Relaxed point defects in La5Y3O12 (I212121)

Each is one defect in a periodic cell, named by the atoms that it adds and removes. Nearby atoms may have rearranged, and its site needn't be the most stable one. Unless it was free, the lattice is the bulk crystal's, which may come from another functional.

One O vacancy (La20O47Y12, charge +2), relaxed in r2SCAN:
79
Lattice="-11.0666 0 0 0 -11.0747 0 0 0 11.1437" pbc="T T T"
Y -5.531 -11.036 0.048
Y -5.489 -5.528 0.023
La -2.781 -3.144 -0.001
La -8.316 -2.384 0.004
O -1.547 -7.011 1.04
O -7.042 -4.126 1.07
O -4.029 -1.384 1.071
O -1.331 -9.992 1.426
O -4.348 -9.512 1.374
O -6.607 -7.045 1.356
O -9.604 -6.864 1.449
O -0.991 -4.076 1.404
O -10.02 -1.242 1.418
O -4.132 -4.477 1.512
O -6.931 -1.035 1.534
La -0.09 -8.277 2.504
La -5.526 -2.766 2.474
La -7.983 -5.542 2.784
La -2.436 -5.515 2.791
La -3.064 0 2.791
La -8.562 -0.162 3.009
La -5.507 -8.299 3.091
La -0.023 -2.772 3.167
O -6.902 -10.02 4.083
O -9.981 -9.651 4.078
O -4.133 -6.581 4.062
O -9.66 -4.465 4.089
O -1.408 -1.081 4.124
O -1.04 -7.014 4.152
O -6.685 -3.985 4.177
O -4.38 -1.547 4.182
O -4.03 -9.679 4.492
O -7.02 -6.925 4.475
O -1.544 -4.055 4.543
O -9.515 -1.514 4.609
Y -5.527 -5.492 5.542
La -8.282 -8.629 5.574
La -2.793 -7.955 5.587
Y -0.002 -5.491 5.589
Y -8.283 -3.185 5.575
Y -2.779 -2.392 5.561
Y -5.518 -0.035 5.558
Y -0.03 -0.047 5.62
O -1.493 -9.681 6.634
O -9.578 -6.922 6.63
O -3.99 -4.061 6.573
O -7.095 -1.469 6.567
O -9.93 -3.99 6.933
O -1.162 -1.555 6.946
O -6.573 -9.611 7.014
O -4.514 -7.01 6.994
O -6.956 -4.459 7.008
O -4.126 -1.084 7.007
O -9.677 -10.017 7.052
O -1.389 -6.582 7.071
La -11.062 -8.303 8.032
La -5.545 -2.763 7.964
La -2.504 -11.062 8.303
La -8.625 -5.512 8.324
La -3.113 -5.534 8.343
La -7.979 0 8.343
La -0.016 -2.814 8.635
La -5.516 -8.306 8.74
O -1.379 -4.528 9.647
O -9.739 -1.047 9.616
O -4.145 -9.991 9.693
O -6.923 -6.561 9.682
O -4.483 -4.052 9.727
O -6.598 -1.437 9.738
O -1.15 -9.545 9.756
O -9.884 -7.098 9.753
O -1.557 -1.428 10.022
O -3.97 -7.007 10.124
O -9.579 -4.146 10.083
O -7.212 -9.577 10.259
Y -8.142 -7.728 11.039
Y -0.199 -0.116 11.005
Y -2.766 -8.67 11.136
Y -0.003 -5.597 11.114

One O vacancy (La20O47Y12), loosely relaxed in r2SCAN:
79
Lattice="-11.0666 0 0 0 -11.0747 0 0 0 11.1437" pbc="T T T"
Y -5.548 -11.012 0.034
Y -2.758 -8.683 -0.001
Y -5.511 -5.552 0.017
La -2.77 -3.125 0.002
La -8.313 -2.407 0
O -1.537 -7.018 1.01
O -7.023 -4.129 1.064
O -4.032 -1.379 1.073
O -1.368 -9.998 1.44
O -4.367 -9.505 1.381
O -6.624 -7.043 1.356
O -9.639 -6.651 1.432
O -1.022 -4.074 1.41
O -10.031 -1.4 1.413
O -4.126 -4.484 1.508
O -6.923 -1.048 1.521
La -0.009 -8.303 2.436
La -5.528 -2.766 2.469
La -3.071 -11.068 2.786
La -7.989 -5.538 2.773
La -2.413 -5.548 2.773
La -8.582 -0.097 2.891
La -5.552 -8.312 3.085
La -0.01 -2.77 3.181
O -4.137 -6.588 4.046
O -6.922 -10.046 4.086
O -9.649 -4.463 4.117
O -1.429 -1.084 4.126
O -10.055 -9.648 4.158
O -1.013 -7.003 4.155
O -6.675 -3.981 4.184
O -4.386 -1.552 4.185
O -4.046 -9.681 4.492
O -7.028 -6.927 4.493
O -1.552 -4.069 4.556
O -9.558 -1.503 4.622
Y -5.528 -5.497 5.534
La -8.314 -8.651 5.561
La -2.771 -7.964 5.567
Y -11.061 -5.501 5.596
Y -8.295 -3.161 5.573
Y -2.78 -2.39 5.564
Y -5.541 -0.036 5.557
Y -0.017 -0.045 5.605
O -9.574 -6.932 6.647
O -3.991 -4.057 6.575
O -7.095 -1.47 6.585
O -1.51 -9.682 6.655
O -9.92 -3.99 6.945
O -6.575 -9.603 6.986
O -4.491 -6.996 6.968
O -6.949 -4.459 7.007
O -1.175 -1.567 6.951
O -4.129 -1.081 7.011
O -9.686 -10.023 7.081
O -1.39 -6.584 7.08
La -5.546 -2.76 7.966
La -11.063 -8.312 8.06
La -2.486 -11.073 8.34
La -8.605 -5.534 8.349
La -3.112 -5.53 8.345
La -7.971 -11.05 8.372
La -0.01 -2.796 8.647
La -5.513 -8.3 8.734
O -1.392 -4.505 9.634
O -9.706 -1.077 9.604
O -4.121 -9.995 9.7
O -6.924 -6.586 9.685
O -4.487 -4.052 9.723
O -6.581 -1.435 9.739
O -1.168 -9.538 9.753
O -9.892 -7.085 9.755
O -7.065 -9.547 10.114
O -3.959 -7.003 10.126
O -9.574 -4.144 10.064
O -1.517 -1.406 10.05
Y -8.216 -7.857 11.108
Y -11.055 -5.588 11.119
Y -0.085 -0.046 11.06

One O vacancy (La20O47Y12, charge +1, atomic moments summing to 0.3 μB), relaxed in r2SCAN:
79
Lattice="-11.0666 0 0 0 -11.0747 0 0 0 11.1437" pbc="T T T"
Y -5.54 -11.022 0.037
Y -5.509 -5.543 0.021
La -2.781 -3.132 0.001
O -1.545 -7.013 1.024
O -7.034 -4.126 1.069
O -4.036 -1.38 1.073
O -1.358 -9.99 1.44
O -4.365 -9.506 1.379
O -6.635 -7.05 1.36
O -9.632 -6.707 1.436
O -1.017 -4.073 1.407
O -10.035 -1.358 1.413
O -4.137 -4.48 1.51
O -6.936 -1.036 1.528
La -0.04 -8.276 2.453
La -5.532 -2.76 2.47
La -3.071 -11.069 2.789
La -7.99 -5.531 2.78
La -2.43 -5.528 2.781
La -8.603 -0.097 2.921
La -5.535 -8.303 3.092
La -0.021 -2.769 3.175
O -6.924 -10.032 4.077
O -10.029 -9.634 4.132
O -1.03 -7.013 4.143
O -4.142 -6.583 4.053
O -9.658 -4.459 4.108
O -1.421 -1.079 4.127
O -6.685 -3.974 4.183
O -4.387 -1.547 4.185
O -4.045 -9.678 4.491
O -7.031 -6.924 4.482
O -1.554 -4.064 4.551
O -9.525 -1.492 4.59
Y -5.533 -5.49 5.538
La -8.302 -8.637 5.57
La -2.786 -7.957 5.575
Y -0.001 -5.495 5.592
Y -8.295 -3.165 5.573
Y -2.783 -2.388 5.562
Y -5.535 -0.034 5.553
Y -0.022 -0.039 5.608
O -1.504 -9.68 6.641
O -9.58 -6.925 6.641
O -3.995 -4.057 6.574
O -7.097 -1.469 6.576
O -9.932 -3.986 6.937
O -1.169 -1.558 6.948
O -6.576 -9.604 6.994
O -4.507 -6.998 6.977
O -6.958 -4.457 7.006
O -4.131 -1.079 7.009
O -9.684 -10.017 7.072
O -1.395 -6.582 7.071
La -0.004 -8.305 8.043
La -5.549 -2.762 7.963
La -2.495 -11.065 8.322
La -8.618 -5.521 8.337
La -3.117 -5.533 8.344
La -7.97 -11.064 8.354
La -0.012 -2.796 8.643
La -5.518 -8.302 8.738
O -1.391 -4.507 9.635
O -9.719 -1.053 9.617
O -4.131 -9.991 9.696
O -6.937 -6.581 9.691
O -4.492 -4.056 9.725
O -6.589 -1.437 9.738
O -1.158 -9.541 9.756
O -9.893 -7.091 9.754
O -1.536 -1.41 10.043
O -3.971 -7.004 10.127
O -9.58 -4.142 10.068
O -7.115 -9.559 10.161
Y -0.139 -0.076 11.042
Y -2.765 -8.677 11.139
Y -8.195 -7.803 11.079
Y 0 -5.585 11.116
La -8.314 -2.4 11.142
